Relaxed structures from a DFT study of CH3NN adsorbed on Pt(111)

They can include metastable forms and reference structures, such as a clean host or a free molecule. Learned potentials proposed many of the starting structures, and made any amorphous part.

A slab (CH3N2Pt76), relaxed in rev-vdW-DF2 with the first 38 atoms held:
82
Lattice="12.1874 0 0 -6.0937 10.5546 0 0 0 25" pbc="T T F"
Pt 0 0 6
Pt 4.811 0.555 6
Pt 9.622 1.111 6
Pt 2.245 1.667 6
Pt 7.056 2.222 6
Pt -0.321 2.777 6
Pt 4.49 3.333 6
Pt 9.301 3.889 6
Pt 1.924 4.444 6
Pt 6.735 5 6
Pt -0.641 5.555 6
Pt 4.169 6.111 6
Pt -3.207 6.666 6
Pt 1.604 7.222 6
Pt 6.414 7.777 6
Pt -0.962 8.333 6
Pt 3.849 8.888 6
Pt -3.528 9.444 6
Pt 1.283 9.999 6
Pt 3.207 0.37 8.283
Pt 8.018 0.926 8.283
Pt 0.641 1.481 8.283
Pt 5.452 2.037 8.283
Pt 10.263 2.592 8.283
Pt 2.886 3.148 8.283
Pt 7.697 3.703 8.283
Pt 0.321 4.259 8.283
Pt 5.132 4.814 8.283
Pt -2.245 5.37 8.283
Pt 2.566 5.925 8.283
Pt 7.377 6.481 8.283
Pt 0 7.036 8.283
Pt 4.811 7.592 8.283
Pt -2.566 8.147 8.283
Pt 2.245 8.703 8.283
Pt -5.132 9.258 8.283
Pt -0.321 9.814 8.283
Pt 4.49 10.369 8.283
Pt 6.417 0.733 10.538
Pt 3.856 1.848 10.519
Pt 8.66 2.407 10.529
Pt 6.099 3.52 10.533
Pt 3.529 4.624 10.538
Pt 8.351 5.178 10.536
Pt 0.962 5.73 10.543
Pt 5.777 6.304 10.536
Pt -1.6 6.83 10.537
Pt 3.215 7.402 10.537
Pt -4.165 7.953 10.543
Pt 0.64 8.505 10.539
Pt -1.926 9.62 10.535
Pt 2.888 10.168 10.53
Pt 1.595 0.177 10.565
Pt 11.23 1.292 10.553
Pt 1.268 2.954 10.572
Pt -1.256 4.031 10.614
Pt 5.471 9.103 10.605
Pt 4.827 0.541 12.833
Pt 9.558 1.096 12.781
Pt 2.328 1.673 12.787
Pt 7.046 2.227 12.83
Pt 4.511 3.336 12.832
Pt 9.278 3.897 12.837
Pt 1.948 4.454 12.83
Pt 6.734 4.997 12.833
Pt -0.638 5.575 12.847
Pt 4.182 6.11 12.836
Pt -3.199 6.66 12.839
Pt 1.606 7.211 12.836
Pt 6.427 7.745 12.85
Pt -0.953 8.326 12.835
Pt 3.824 8.862 12.842
Pt -3.501 9.424 12.833
Pt 1.27 9.987 12.832
Pt 6.082 10.509 12.943
Pt -0.33 2.776 12.995
N -0.048 0.793 14.798
N -0.191 2.015 14.821
C 0.075 0.005 16.034
H 5.351 9.826 16.043
H -5.061 10.023 15.987
H 0.028 0.679 16.898

A slab (CH3N2Pt76), relaxed in rev-vdW-DF2 with the first 38 atoms held:
82
Lattice="12.1874 0 0 -6.0937 10.5546 0 0 0 25" pbc="T T F"
Pt 0 0 6
Pt 4.811 0.555 6
Pt 9.622 1.111 6
Pt 2.245 1.667 6
Pt 7.056 2.222 6
Pt -0.321 2.777 6
Pt 4.49 3.333 6
Pt 9.301 3.889 6
Pt 1.924 4.444 6
Pt 6.735 5 6
Pt -0.641 5.555 6
Pt 4.169 6.111 6
Pt -3.207 6.666 6
Pt 1.604 7.222 6
Pt 6.414 7.777 6
Pt -0.962 8.333 6
Pt 3.849 8.888 6
Pt -3.528 9.444 6
Pt 1.283 9.999 6
Pt 3.207 0.37 8.283
Pt 8.018 0.926 8.283
Pt 0.641 1.481 8.283
Pt 5.452 2.037 8.283
Pt 10.263 2.592 8.283
Pt 2.886 3.148 8.283
Pt 7.697 3.703 8.283
Pt 0.321 4.259 8.283
Pt 5.132 4.814 8.283
Pt -2.245 5.37 8.283
Pt 2.566 5.925 8.283
Pt 7.377 6.481 8.283
Pt 0 7.036 8.283
Pt 4.811 7.592 8.283
Pt -2.566 8.147 8.283
Pt 2.245 8.703 8.283
Pt -5.132 9.258 8.283
Pt -0.321 9.814 8.283
Pt 4.49 10.369 8.283
Pt 1.604 0.18 10.544
Pt 6.408 0.73 10.536
Pt 11.23 1.289 10.538
Pt 3.847 1.851 10.535
Pt 8.663 2.401 10.54
Pt 1.3 2.967 10.542
Pt 6.093 3.506 10.532
Pt -1.273 4.067 10.538
Pt 8.35 5.178 10.532
Pt 0.97 5.736 10.541
Pt -1.607 6.846 10.535
Pt 0.642 8.509 10.538
Pt -1.938 9.612 10.537
Pt 2.883 10.183 10.523
Pt 3.552 4.667 10.614
Pt 5.778 6.29 10.554
Pt 3.219 7.397 10.561
Pt -4.204 7.951 10.601
Pt 5.457 9.061 10.557
Pt 0.007 0.017 12.834
Pt 4.817 0.529 12.831
Pt 9.631 1.122 12.839
Pt 2.252 1.653 12.838
Pt 7.069 2.191 12.837
Pt -0.307 2.779 12.833
Pt 4.505 3.274 12.839
Pt 9.334 3.87 12.837
Pt 1.924 4.428 12.848
Pt 6.8 4.918 12.795
Pt -0.622 5.548 12.835
Pt -3.16 6.64 12.842
Pt 1.594 7.221 12.829
Pt -0.959 8.327 12.838
Pt 3.797 8.961 12.796
Pt 1.271 9.998 12.836
Pt 6.476 7.765 12.935
Pt -3.511 9.441 12.852
Pt 4.172 6.032 12.968
N 5.22 7.04 14.347
N 5.178 7.088 15.556
H 6.227 8.898 15.805
H 7.154 7.411 16.172
C 6.17 7.899 16.27
H 5.875 7.96 17.32
